Relaxed structures from a DFT study of the reaction Si-O + H2O → Si-OH + H-O of one molecule with one Si-O bond in organosilicate glass (SiCOH) with two methyl groups to three Si (modelled as Si27C18O45H54)

They can include metastable forms, forms that only their symmetry keeps from distorting, and reference structures, such as a clean host or a free molecule. Many lattices were held, and may come from another functional. Learned potentials proposed many of the starting structures, and made any amorphous part.

A cell of the film with the gas or its products, at a minimum along the reaction's path (18 C, 56 H, 46 O and 27 Si atoms), relaxed in r2SCAN+rVV10:
147
Lattice="12.1381 -0.1756 0.0355 -0.1779 12.2876 0.3125 0.0369 0.3095 12.2571" pbc="T T T"
O 12.015 0.627 0.119
O 1.207 7.221 0.193
H 10.882 5.117 0.32
Si 0.369 11.632 0.347
H 3.943 9.557 0.44
C 4.407 10.551 0.412
H 9.303 3.163 0.54
C 9.811 2.222 0.759
H 5.423 10.467 0.81
O 1.902 11.785 0.762
H 9.054 1.443 0.901
O 7.197 4.422 0.996
O 4.164 0.959 1.061
Si 5.588 1.686 1.205
O 4.616 6.602 1.23
Si 10.759 9.151 1.159
H 12.057 4.21 1.272
C 11.431 5.105 1.266
H 8.575 10.226 1.443
O 11.712 10.461 1.387
Si 3.384 11.725 1.388
Si 0.298 6.791 1.478
H 8.474 8.474 1.649
O 6.703 0.599 1.672
H 10.335 2.348 1.712
O 11.463 7.871 1.85
C 9.086 9.356 1.865
H 10.7 5.015 2.077
O 5.553 2.881 2.319
Si 6.682 4.077 2.521
O 1.269 6.535 2.755
Si 5.043 6.643 2.782
O 5.937 7.97 3.05
H 9.109 9.478 2.952
O 3.296 11.31 2.953
O 6.49 10.528 3.115
O 5.931 5.355 3.16
H 11.815 -0.034 3.343
H 8.543 2.655 3.287
O 2.326 8.887 3.294
Si 6.898 12.08 3.34
H 0.014 2.386 3.537
C 8.037 3.558 3.634
O 8.496 12.196 3.553
H 8.783 4.354 3.735
O 3.725 6.669 3.71
H 4.425 2.896 3.833
H 1.379 3.49 3.804
Si 2.249 7.327 3.755
H 11.214 10.558 3.854
Si 5.982 9.268 4.003
Si 3.073 10.127 4.023
O 6.279 0.391 4.301
C 0.486 3.053 4.265
H 10.956 6.166 4.346
C 11.184 11.535 4.343
H 11.929 3.694 4.52
H 7.631 3.35 4.63
O 4.507 9.604 4.57
O 4.018 3.058 4.7
H 10.806 7.858 4.836
Si 9.48 11.966 4.844
H 3.572 2.229 4.927
C 10.955 6.839 5.21
H 11.817 11.469 5.232
O 1.694 7.269 5.261
O 6.968 9.03 5.257
O 2.231 10.661 5.284
O 1.954 0.912 5.387
O 9.568 1.06 5.393
O 8.9 10.737 5.74
Si 0.981 2.148 5.793
H 10.095 6.582 5.838
Si 5.876 0.197 5.882
Si 0.381 6.883 6.137
H 10.21 4.01 6.223
Si 2.525 11.891 6.319
O 4.112 12.207 6.292
H 5.801 2.566 6.405
Si 7.595 10.028 6.399
O 11.843 1.388 6.663
O 0.583 5.359 6.661
H 3.785 5.372 6.684
Si 10.235 1.614 6.775
O 1.849 3.068 6.81
O 6.491 11.172 6.761
C 6.284 1.693 6.858
H 7.362 1.851 6.907
C 9.831 3.39 7.041
H 8.755 3.563 7.131
O 0.339 7.882 7.416
Si 1.674 4.508 7.528
H 8.85 8.326 7.559
C 3.306 5.342 7.669
H 5.908 1.582 7.881
C 8.065 9.029 7.857
O 9.651 0.702 7.981
H 10.312 3.735 7.963
H 3.212 6.366 8.047
H 0.843 11.259 7.962
C 1.914 11.479 7.994
H 7.209 8.452 8.219
H 3.966 4.788 8.348
H 2.418 10.599 8.404
H 8.456 9.64 8.675
H 2.063 12.315 8.685
H 9.851 6.773 8.867
O 0.956 4.264 8.966
Si -0.01 7.891 8.996
H 11.028 5.541 9.365
O 11.75 9.259 9.375
Si 9.501 0.28 9.534
H 7.188 4.098 9.489
C 10.739 6.59 9.481
H 7.009 11.776 9.658
O 1.335 7.469 9.81
C 7.73 0.163 10.017
H 7.239 1.141 9.987
O 10.013 11.106 10.038
H 2.221 1.671 10.2
H 3.463 2.935 10.317
H 8.179 5.303 10.32
H 6.465 7.72 10.258
O 10.281 1.375 10.441
C 7.732 4.308 10.418
H 8.541 3.578 10.503
Si 1.221 3.89 10.519
H 10.455 6.758 10.527
Si 11.223 10.187 10.57
C 2.503 2.594 10.719
O 3.531 7.143 11.142
O 0.281 11.313 11.104
O 11.926 3.272 11.182
Si 1.945 6.841 11.164
O 1.688 5.252 11.277
C 6.285 7.849 11.329
H 7.455 12.068 11.352
H 6.064 8.905 11.511
O 5.272 5.194 11.55
H 4.5 11.172 11.62
Si 11.041 2.026 11.719
H 2.657 2.353 11.773
Si 6.563 4.237 11.83
O 10.695 9.245 11.791
Si 4.915 6.756 11.889
H 7.215 7.605 11.856
O 6.059 2.689 12.058

A cell of the film with the gas or its products, at a minimum along the reaction's path (18 C, 56 H, 46 O and 27 Si atoms), relaxed in r2SCAN+rVV10:
147
Lattice="12.1381 -0.1756 0.0355 -0.1779 12.2876 0.3125 0.0369 0.3095 12.2571" pbc="T T T"
H 10.858 5.061 0.266
C 4.481 10.614 0.513
H 9.299 3.102 0.589
H 4.059 9.603 0.574
O 1.946 11.772 0.633
C 9.872 2.193 0.782
H 5.491 10.59 0.927
O 4.117 1.039 1.048
H 9.163 1.377 0.964
O 7.154 4.49 1.036
Si 10.673 9.271 0.965
O 4.643 6.822 1.144
Si 5.51 1.815 1.248
C 11.383 5.12 1.224
O 11.737 10.483 1.237
H 12.053 4.259 1.282
H 8.295 8.86 1.339
Si 0.172 6.865 1.373
H 8.647 10.595 1.362
Si 3.371 11.793 1.384
O 11.259 7.911 1.615
H 10.435 2.348 1.707
C 9.017 9.612 1.672
O 6.647 0.788 1.795
H 10.635 5.032 2.018
O 5.39 3.039 2.323
Si 6.555 4.2 2.546
O 1.117 6.738 2.685
Si 4.981 6.827 2.717
H 9.024 9.596 2.765
O 3.167 11.457 2.96
O 5.85 5.535 3.113
O 5.853 8.152 3.061
O 6.414 10.712 3.194
O 8.647 0.03 3.313
H 8.435 2.804 3.316
O 2.191 9.057 3.317
Si 6.864 12.25 3.441
H 11.486 11.844 3.518
O 3.611 6.833 3.566
C 7.863 3.654 3.701
Si 2.135 7.475 3.688
H 1.925 1.567 3.931
H 8.56 4.474 3.902
H 0.164 1.707 3.96
Si 5.887 9.432 4.037
Si 2.959 10.284 4.044
H 4.259 3.122 4.134
H 10.919 10.278 4.083
H 1.164 3.151 4.18
H 10.916 5.9 4.301
O 6.308 0.561 4.44
C 1.084 2.082 4.413
C 11.05 11.325 4.376
H 10.821 7.64 4.591
O 4.398 9.752 4.582
H 7.408 3.355 4.651
Si 9.447 12.035 4.912
O 4.333 3.512 5.017
C 10.922 6.666 5.083
O 1.618 7.321 5.203
H 11.78 11.337 5.192
O 6.864 9.18 5.297
O 2.142 10.82 5.321
O 9.784 1.175 5.364
H 3.589 3.177 5.541
H 10.041 6.515 5.716
O 4.174 0.155 5.916
O 8.716 10.971 5.9
Si 5.781 0.337 5.977
H 10.053 4.181 6.048
Si 0.335 6.767 6.037
Si 1.105 1.851 6.248
O 0.669 5.231 6.462
Si 7.436 10.162 6.483
H 5.898 2.687 6.604
O 1.687 0.411 6.714
H 3.827 5.485 6.687
Si 2.659 11.618 6.658
Si 10.171 1.863 6.789
H 8.527 3.717 6.827
O 2.069 3.02 6.876
C 9.614 3.61 6.87
O 6.269 11.238 6.862
O 11.782 1.816 6.966
C 6.203 1.745 7.072
H 7.268 1.766 7.311
O 0.196 7.697 7.359
Si 1.73 4.507 7.472
C 3.299 5.452 7.647
H 8.781 8.493 7.583
H 9.972 4.052 7.808
H 3.707 9.72 7.779
C 7.928 9.107 7.894
O 9.47 0.984 7.961
H 5.653 1.639 8.015
H 3.104 6.478 7.976
C 2.962 10.473 8.056
H 7.109 8.437 8.17
H 2.041 9.959 8.342
H 3.961 4.981 8.383
H 8.233 9.679 8.773
O 0.929 4.338 8.877
H 9.743 6.839 8.938
Si -0.076 7.849 8.944
H 3.329 11.014 8.936
O 11.8 9.26 9.245
Si 9.477 0.334 9.441
H 7.205 4.108 9.536
H 10.871 5.591 9.501
C 10.633 6.659 9.549
H 7.004 11.743 9.557
O 1.285 7.415 9.72
O 10.142 11.228 9.687
H 2.149 1.692 9.988
H 6.331 7.704 10.049
H 3.403 2.94 10.126
H 7.226 0.94 10.214
H 8.139 5.378 10.339
C 7.577 12.291 10.314
Si 1.181 3.904 10.422
Si 11.251 10.276 10.361
O 10.211 1.357 10.459
C 2.454 2.587 10.544
C 7.721 4.374 10.465
H 8.552 3.674 10.595
H 10.377 6.912 10.584
O 0.319 11.355 10.952
O 11.878 3.288 11.073
Si 1.888 6.832 11.097
O 3.465 7.165 11.093
C 6.201 7.92 11.113
O 1.661 5.238 11.227
H 5.965 8.983 11.218
H 7.58 11.697 11.235
H 2.64 2.301 11.582
O 5.249 5.277 11.57
H 7.161 7.737 11.61
O 10.588 9.43 11.59
Si 11.043 2.032 11.673
H 4.577 11.192 11.709
Si 4.88 6.852 11.813
Si 6.535 4.315 11.863
O 6.016 2.773 12.09
O 12.12 0.966 12.259
O 1.148 7.545 12.349
Si 0.449 11.96 12.463

A cell of the film with the gas or its products, at a minimum along the reaction's path (18 C, 56 H, 46 O and 27 Si atoms), relaxed in r2SCAN+rVV10:
147
Lattice="12.1381 -0.1756 0.0355 -0.1779 12.2876 0.3125 0.0369 0.3095 12.2571" pbc="T T T"
O 12.01 0.665 0.101
H 11.02 4.931 0.315
O 4.431 0.322 0.417
O 1.352 7.14 0.447
C 3.933 9.805 0.492
O 1.814 11.674 0.623
H 9.298 3.17 0.71
H 3.272 8.97 0.735
C 9.823 2.23 0.885
Si 10.533 9.226 0.893
H 4.935 9.581 0.87
Si 5.423 1.359 1.149
H 9.07 1.452 1.055
O 7.143 4.488 1.243
O 4.632 6.822 1.208
O 11.584 10.439 1.214
Si 3.296 11.374 1.173
C 11.473 5.037 1.303
H 0.054 4.398 1.391
O 11.16 7.829 1.409
H 8.196 8.696 1.357
H 8.474 10.44 1.4
Si 0.14 6.837 1.494
C 8.9 9.472 1.678
O 6.706 0.576 1.766
H 10.391 2.337 1.815
H 10.684 4.917 2.049
O 4.652 2.161 2.355
H 8.685 6.46 2.822
Si 4.835 6.732 2.797
H 8.955 9.436 2.769
O 3.254 11.413 2.818
H 4.04 1.644 2.896
Si 7.01 4.642 2.871
O 0.807 6.868 2.973
O 5.576 5.364 3.194
O 6.415 10.526 3.22
O 5.762 7.986 3.257
O 2.126 9.11 3.334
Si 6.892 12.066 3.431
C 8.408 5.649 3.503
O 3.407 6.793 3.543
H 6.233 2.668 3.553
O 7.036 3.208 3.632
H 11.526 11.845 3.649
H 9.283 5.013 3.662
O 8.484 12.105 3.673
Si 2.006 7.554 3.793
H 1.306 1.107 3.941
H 10.994 10.207 4.003
Si 2.95 10.338 3.994
H 0.186 2.468 4.083
Si 5.822 9.331 4.135
H 1.925 2.757 4.167
O 6.28 0.42 4.379
C 11.083 11.213 4.424
C 1.132 2.057 4.454
H 8.148 6.095 4.468
H 10.81 6.537 4.49
O 4.332 9.752 4.612
Si 9.457 11.853 4.967
O 2.14 11.011 5.207
H 11.782 11.157 5.264
O 9.75 0.98 5.434
O 1.637 7.484 5.356
H 10.737 8.082 5.35
O 6.737 9.122 5.446
C 10.897 7.004 5.471
H 10.303 4.066 5.737
Si 5.824 0.339 5.949
O 8.749 10.755 5.944
O 4.217 0.165 5.955
H 8.621 3.688 6.15
H 10.092 6.614 6.104
Si 0.391 6.888 6.223
Si 1.11 1.859 6.299
H 5.92 2.753 6.296
C 9.658 3.604 6.49
O 0.677 5.303 6.48
Si 7.403 10.107 6.578
Si 2.673 11.649 6.625
Si 10.157 1.854 6.741
O 1.741 0.442 6.778
H 3.785 5.551 6.823
C 6.23 1.872 6.868
O 6.345 11.304 6.923
O 11.758 1.745 6.968
O 1.992 3.056 6.965
H 7.295 1.955 7.09
H 9.779 4.173 7.419
Si 1.671 4.54 7.535
O 0.448 7.676 7.63
H 3.639 9.609 7.56
H 5.685 1.876 7.819
C 3.247 5.465 7.774
H 8.394 8.248 7.772
C 2.928 10.366 7.908
O 9.407 1.228 8.04
C 7.764 9.097 8.057
H 1.985 9.867 8.143
H 3.062 6.476 8.15
H 3.902 4.954 8.489
H 6.831 8.704 8.469
H 8.282 9.662 8.836
H 3.317 10.81 8.83
O 0.834 4.402 8.927
H 9.762 6.87 8.947
Si -0.085 7.919 9.128
O 11.671 9.326 9.235
Si 9.373 0.438 9.45
H 6.907 11.865 9.466
H 10.868 5.622 9.551
C 10.612 6.685 9.611
O 10.012 11.32 9.589
H 7.167 4.146 9.772
H 2.113 1.752 9.998
H 6.465 7.364 10.149
O 1.178 7.642 10.105
H 7.101 1.037 10.16
H 3.342 3.007 10.249
Si 11.085 10.362 10.313
C 7.454 12.391 10.256
Si 1.083 3.933 10.465
O 10.106 1.323 10.59
C 2.373 2.632 10.597
H 10.281 6.908 10.632
C 7.702 4.291 10.718
H 8.225 5.251 10.66
H 8.455 3.502 10.793
O 0.139 11.429 10.941
O 11.79 3.273 11.105
O 3.486 7.058 11.134
H 6.044 8.8 11.096
C 6.258 7.731 11.159
H 7.422 11.777 11.164
O 1.537 5.264 11.286
Si 1.897 6.836 11.294
O 10.384 9.512 11.519
H 2.502 2.307 11.634
H 7.177 7.605 11.744
H 4.023 10.19 11.657
Si 10.964 2.037 11.764
O 5.211 5.172 11.77
Si 4.882 6.761 11.902
Si 6.51 4.251 12.12
O 5.983 2.728 12.327
Si 0.307 11.946 12.477

A cell of the film after the reaction (18 C, 56 H, 46 O and 27 Si atoms), relaxed in r2SCAN+rVV10:
147
Lattice="12.1381 -0.1756 0.0355 -0.1779 12.2876 0.3125 0.0369 0.3095 12.2571" pbc="T T T"
O 12.05 0.59 0.071
H 11.017 4.898 0.319
C 4.181 10.003 0.395
O 4.253 0.529 0.491
O 1.36 7.107 0.469
H 3.623 9.079 0.574
O 1.822 11.523 0.588
H 9.321 3.077 0.683
H 5.193 9.881 0.796
C 9.855 2.142 0.863
Si 10.53 9.16 0.935
H 9.112 1.352 1.024
Si 5.33 1.49 1.206
O 7.242 4.454 1.215
O 4.667 6.869 1.219
O 11.57 10.387 1.228
Si 3.322 11.426 1.162
C 11.491 4.983 1.3
H 0.077 4.344 1.354
H 8.186 8.656 1.443
Si 0.158 6.78 1.518
O 11.172 7.771 1.463
H 8.493 10.394 1.477
C 8.91 9.42 1.747
O 6.547 0.602 1.827
H 10.425 2.254 1.791
H 10.717 4.839 2.059
O 4.584 2.344 2.363
Si 7.087 4.667 2.825
H 8.762 6.489 2.771
Si 4.867 6.711 2.804
H 8.985 9.386 2.838
O 3.274 11.321 2.792
O 0.837 6.772 2.994
H 5.152 2.629 3.097
O 5.638 5.336 3.142
O 6.384 10.505 3.218
O 5.789 7.945 3.317
O 2.157 9.017 3.318
C 8.468 5.694 3.463
Si 6.768 12.064 3.456
O 6.983 3.234 3.619
O 3.443 6.71 3.559
H 11.363 11.899 3.562
H 9.348 5.074 3.66
O 8.368 12.203 3.661
H 0.493 1.552 3.827
H 7.762 2.686 3.777
Si 2.038 7.473 3.803
H 2.159 2.101 4.04
Si 2.947 10.273 3.971
H 10.888 10.303 4.113
H 0.829 3.249 4.225
Si 5.818 9.315 4.161
C 1.134 2.213 4.413
H 8.179 6.16 4.411
C 10.973 11.35 4.423
O 6.2 0.345 4.459
H 10.842 6.523 4.484
O 4.323 9.709 4.638
Si 9.343 11.987 4.961
O 2.093 10.945 5.153
H 11.714 11.391 5.226
H 10.79 8.065 5.346
O 9.594 1.157 5.375
O 1.668 7.419 5.37
C 10.927 6.983 5.468
O 6.76 9.149 5.46
H 10.069 4.176 5.887
O 4.114 0.105 6.032
Si 5.715 0.275 6.019
O 8.653 10.917 5.977
H 10.108 6.613 6.095
Si 1.055 1.881 6.224
Si 0.41 6.838 6.232
H 5.862 2.693 6.333
H 8.468 3.77 6.544
O 0.675 5.248 6.485
O 1.582 0.405 6.647
Si 7.375 10.143 6.613
Si 2.54 11.602 6.589
Si 10.081 1.9 6.748
C 9.546 3.659 6.698
H 3.786 5.489 6.795
C 6.138 1.814 6.926
O 11.688 1.816 6.859
O 1.974 2.992 6.99
O 6.239 11.247 7.012
H 7.2 1.868 7.171
Si 1.676 4.488 7.54
H 9.819 4.161 7.633
O 0.453 7.612 7.649
H 3.509 9.629 7.645
C 3.261 5.404 7.753
H 8.766 8.538 7.771
H 5.572 1.848 7.864
C 2.699 10.325 7.892
O 9.414 1.122 8.008
C 7.864 9.101 8.035
H 1.775 9.75 7.977
H 3.087 6.417 8.134
H 7.067 8.388 8.26
H 3.922 4.887 8.459
O 0.851 4.383 8.942
H 9.783 6.722 8.932
H 8.086 9.68 8.934
H 2.911 10.772 8.869
Si 12.041 7.668 9.18
O 11.592 9.234 9.245
Si 9.376 0.395 9.453
H 6.875 11.901 9.537
H 10.897 5.526 9.623
C 10.618 6.584 9.628
O 9.954 11.239 9.643
H 7.155 4.096 9.746
C 7.633 0.145 9.987
H 2.159 1.744 9.97
H 6.431 7.389 10.119
O 1.168 7.61 10.13
H 7.138 1.103 10.181
H 3.386 2.996 10.241
Si 11.035 10.269 10.34
O 10.169 1.301 10.536
Si 1.123 3.908 10.476
C 2.418 2.614 10.585
H 8.183 5.273 10.578
H 10.253 6.848 10.627
C 7.705 4.293 10.675
H 8.494 3.539 10.755
O 0.107 11.327 10.94
O 11.84 3.232 11.128
C 6.254 7.761 11.134
H 6.025 8.827 11.07
O 3.497 7.056 11.156
H 7.416 11.851 11.228
O 1.572 5.238 11.3
Si 1.909 6.815 11.313
H 2.551 2.272 11.615
O 10.356 9.424 11.564
H 4.286 10.462 11.569
Si 11.014 1.976 11.742
H 7.192 7.648 11.69
O 5.257 5.2 11.812
Si 4.904 6.786 11.914
Si 6.544 4.244 12.101
O 6.01 2.728 12.305
Si 0.314 11.855 12.467

A cell of the film after the gas was taken out (18 C, 54 H, 45 O and 27 Si atoms), relaxed in r2SCAN+rVV10:
144
Lattice="12.1381 -0.1756 0.0355 -0.1779 12.2876 0.3125 0.0369 0.3095 12.2571" pbc="T T T"
O 12.054 0.632 0.143
H 10.849 5.118 0.316
H 3.979 9.539 0.426
C 4.432 10.538 0.4
Si 0.377 11.623 0.351
H 9.33 3.154 0.58
O 1.916 11.737 0.749
C 9.851 2.22 0.796
H 5.449 10.465 0.796
H 9.103 1.434 0.946
O 4.16 0.938 1.06
O 7.178 4.41 1.059
Si 5.581 1.666 1.248
H 12.056 4.201 1.217
C 11.423 5.091 1.247
Si 10.756 9.15 1.156
O 4.64 6.597 1.259
O 11.709 10.458 1.389
Si 3.398 11.7 1.379
Si 0.29 6.776 1.455
H 8.595 10.251 1.48
H 8.458 8.495 1.636
O 6.693 0.567 1.702
H 10.382 2.353 1.744
O 11.465 7.862 1.829
C 9.089 9.359 1.875
H 10.714 4.978 2.075
O 5.542 2.839 2.373
Si 6.651 4.037 2.577
O 1.266 6.522 2.729
Si 5.043 6.619 2.818
O 3.314 11.277 2.941
H 9.118 9.451 2.965
O 5.948 7.93 3.118
O 6.498 10.491 3.13
O 5.897 5.316 3.22
H 8.563 2.663 3.302
O 2.323 8.869 3.289
Si 6.894 12.047 3.364
H -0.023 2.377 3.485
H 1.401 3.424 3.593
O 8.489 12.179 3.593
C 8.033 3.544 3.672
O 3.705 6.643 3.724
Si 2.232 7.312 3.744
H 11.623 12.185 3.652
H 8.754 4.364 3.768
H 11.195 10.5 3.916
Si 5.98 9.252 4.04
Si 3.07 10.11 4.02
C 0.53 3.054 4.144
O 6.264 0.336 4.329
H 12.027 3.737 4.403
H 10.92 6.171 4.351
C 11.175 11.494 4.37
O 4.496 9.583 4.585
H 7.662 3.308 4.674
H 10.798 7.869 4.823
Si 9.482 11.963 4.878
C 10.927 6.852 5.208
O 1.663 7.243 5.245
O 1.949 0.907 5.331
O 6.955 9.052 5.309
O 2.211 10.651 5.264
H 11.82 11.458 5.252
O 9.622 1.077 5.398
Si 1.053 2.2 5.692
H 10.06 6.617 5.835
O 8.886 10.765 5.807
Si 5.84 0.173 5.903
Si 0.351 6.887 6.136
H 10.143 4.064 6.19
H 5.744 2.575 6.318
Si 2.492 11.893 6.291
O 4.087 12.156 6.324
Si 7.583 10.045 6.455
O 11.91 1.547 6.621
O 1.971 3.169 6.628
O 0.542 5.369 6.686
H 3.734 5.612 6.729
C 6.212 1.72 6.819
Si 10.296 1.678 6.757
O 6.482 11.188 6.834
H 7.289 1.894 6.885
C 9.806 3.433 7.018
H 8.725 3.557 7.125
O 0.33 7.901 7.403
Si 1.685 4.517 7.485
H 8.855 8.345 7.602
C 3.261 5.442 7.702
H 5.808 1.666 7.835
H 10.286 3.806 7.93
C 8.054 9.029 7.902
H 0.758 11.293 7.898
O 9.785 0.751 7.984
C 1.83 11.503 7.953
H 3.101 6.415 8.175
H 7.204 8.432 8.242
H 3.962 4.874 8.325
H 2.316 10.623 8.387
H 1.969 12.345 8.639
H 8.424 9.631 8.736
O 0.99 4.117 8.899
H 9.889 6.737 8.881
Si 0.009 7.904 8.99
H 11.088 5.531 9.386
O 11.746 9.262 9.377
Si 9.529 0.296 9.512
C 10.783 6.577 9.493
H 7.026 11.854 9.509
H 7.24 4.098 9.552
O 1.374 7.503 9.784
C 7.734 0.213 9.903
H 7.272 1.205 9.872
O 9.996 11.101 10.02
H 2.251 1.62 10.275
H 3.484 2.897 10.317
H 6.48 7.67 10.272
H 8.208 5.3 10.414
O 10.274 1.341 10.499
Si 1.238 3.844 10.478
C 7.761 4.304 10.494
H 10.5 6.751 10.538
H 8.57 3.574 10.593
Si 11.208 10.192 10.565
C 2.529 2.571 10.744
Si 1.955 6.832 11.133
O 0.26 11.324 11.102
O 11.941 3.25 11.156
O 1.685 5.244 11.174
O 3.542 7.123 11.166
H 7.405 12.105 11.227
C 6.299 7.817 11.341
H 6.085 8.877 11.505
O 5.275 5.173 11.587
H 4.52 11.161 11.608
Si 11.065 2.017 11.741
H 2.695 2.384 11.808
O 10.679 9.253 11.787
Si 6.567 4.22 11.887
Si 4.926 6.737 11.916
H 7.227 7.577 11.873
O 6.066 2.672 12.104
O 1.231 7.495 12.419

A cell of the film with the gas or its products, at a minimum along the reaction's path (18 C, 56 H, 46 O and 27 Si atoms), relaxed in r2SCAN+rVV10:
147
Lattice="12.0142 -0.9735 0.2358 -0.9962 12.2226 0.3549 0.2379 0.334 12.0871" pbc="T T T"
O 0.467 6.22 0.224
Si 8.386 6.091 0.409
Si 1.938 5.61 0.51
H 3.32 1.711 0.662
H 7.736 2.022 0.697
O 4.213 8.791 0.958
Si 11.156 5.514 1.371
H 9.222 11.068 1.713
H 10.279 9.655 1.827
H -0.345 8.784 1.875
O 7.958 5.99 1.961
O 10.755 4.142 2.145
O 2.138 5.427 2.098
H 11.411 1.119 2.258
H 9.675 1.376 2.422
C -0.577 7.83 2.357
C 9.813 10.46 2.404
O 5.788 7.358 2.521
Si 4.671 8.521 2.472
H 10.601 11.098 2.807
C 10.633 1.462 2.946
Si 7.276 6.983 3.03
H 0.246 7.582 3.035
H 1.562 9.808 2.958
O 5.236 9.908 3.084
H 7.211 3.709 3.22
H 10.544 6.995 3.211
O 8.137 8.341 3.171
H 3.369 2.941 3.384
O 3.403 8.037 3.352
H 0.49 11.151 3.381
H 7.48 1.968 3.46
Si 10.939 3.199 3.461
Si 1.937 4.946 3.638
Si 8.748 9.741 3.721
C 1.355 10.572 3.713
H 2.219 11.244 3.746
H 10.607 0.787 3.807
O 0.441 4.344 3.8
H 5.741 0.325 3.967
H 1.124 2.082 3.973
C 7.227 2.907 3.964
H 4.244 4.359 3.981
C 3.306 3.795 4.063
O 7.509 10.739 4.109
H 6.219 2.804 4.379
O 7.209 6.174 4.403
H 0.682 0.435 4.451
Si 5.949 10.418 4.461
O 9.902 3.646 4.623
O 2.036 6.24 4.63
C 1.252 1.324 4.743
C 6.051 -0.347 4.773
H 2.306 1.037 4.792
Si 3.001 7.512 4.831
H 3.222 3.428 5.09
O 9.592 9.465 5.086
Si 8.457 3.281 5.284
O -0.323 8.952 5.405
Si 1.075 9.781 5.355
H 6.663 0.226 5.476
O 5.928 9.191 5.537
O 2.256 8.693 5.636
O 9.296 6.922 5.721
O 4.318 7.112 5.689
H 4.154 11.538 5.654
Si 7.889 6.144 5.904
Si 10.144 8.255 6.022
O 8.015 4.558 6.197
O 8.57 2.006 6.285
Si 0.599 1.841 6.379
Si 5.497 7.933 6.447
O 11.022 1.143 6.487
O 1.103 10.878 6.542
H 7.976 11.105 6.543
O 6.746 6.955 6.734
H 5.038 4.746 6.789
O 1.33 3.168 6.987
Si 9.547 1.051 7.168
H 5.724 3.197 7.286
H 1.332 6.261 7.268
O 0.83 0.621 7.435
H 4.002 3.522 7.54
C 7.932 11.546 7.542
C 4.999 3.971 7.56
H 2.954 5.686 7.634
O 10.043 8.701 7.564
H 3.891 0.552 7.779
O 5.024 8.415 7.922
H 6.9 11.478 7.905
C 1.933 5.742 8.021
Si 0.792 11.547 7.997
O 8.631 6.078 8.211
H 8.565 10.93 8.19
Si 1.235 4.075 8.344
H -0.164 7.445 8.295
H 8.276 5.221 8.499
O 9.619 1.595 8.701
H 8.08 6.748 8.655
C 2.392 12.029 8.761
H 1.941 6.352 8.931
O -0.03 10.508 8.93
H 3.063 11.171 8.874
O 11.695 3.217 9.043
Si 10.704 8.527 9.052
Si 5.433 4.603 9.24
Si 5.535 7.823 9.35
H 3.225 0.258 9.388
O 5.357 6.223 9.373
C 11.321 6.842 9.415
O 2.069 3.292 9.515
O 6.958 4.106 9.559
H 10.536 6.123 9.642
O 7.11 8.191 9.561
Si 10.444 2.492 9.777
H 0.012 7.833 10.016
O 9.557 9.059 10.075
O 9.432 3.648 10.315
O 4.47 3.985 10.396
H 7.323 11.219 10.44
O 4.681 8.549 10.5
H 1.7 9.334 10.486
Si 8.075 8.893 10.697
H 11.633 0.607 10.813
Si 2.999 3.454 10.837
Si 7.921 3.871 10.858
H 3.856 1.175 11.242
C 11.027 1.445 11.177
H 7.345 1.527 11.346
C 7.421 10.51 11.268
C 2.186 9.567 11.436
H 2.472 10.624 11.415
H 10.182 1.035 11.74
C 3.164 1.859 11.743
O 7.876 5.264 11.681
O 2.314 4.532 11.843
Si 3.658 8.522 11.758
H 6.447 10.394 11.753
H 2.198 1.353 11.85
H 11.637 2.04 11.866
C 7.336 2.472 11.9
O 3.287 6.965 12.033
O 8.163 7.871 11.956
H 8.114 10.944 11.996
H 6.313 2.655 12.244
H 1.444 9.441 12.231
O 10.224 6.245 12.403
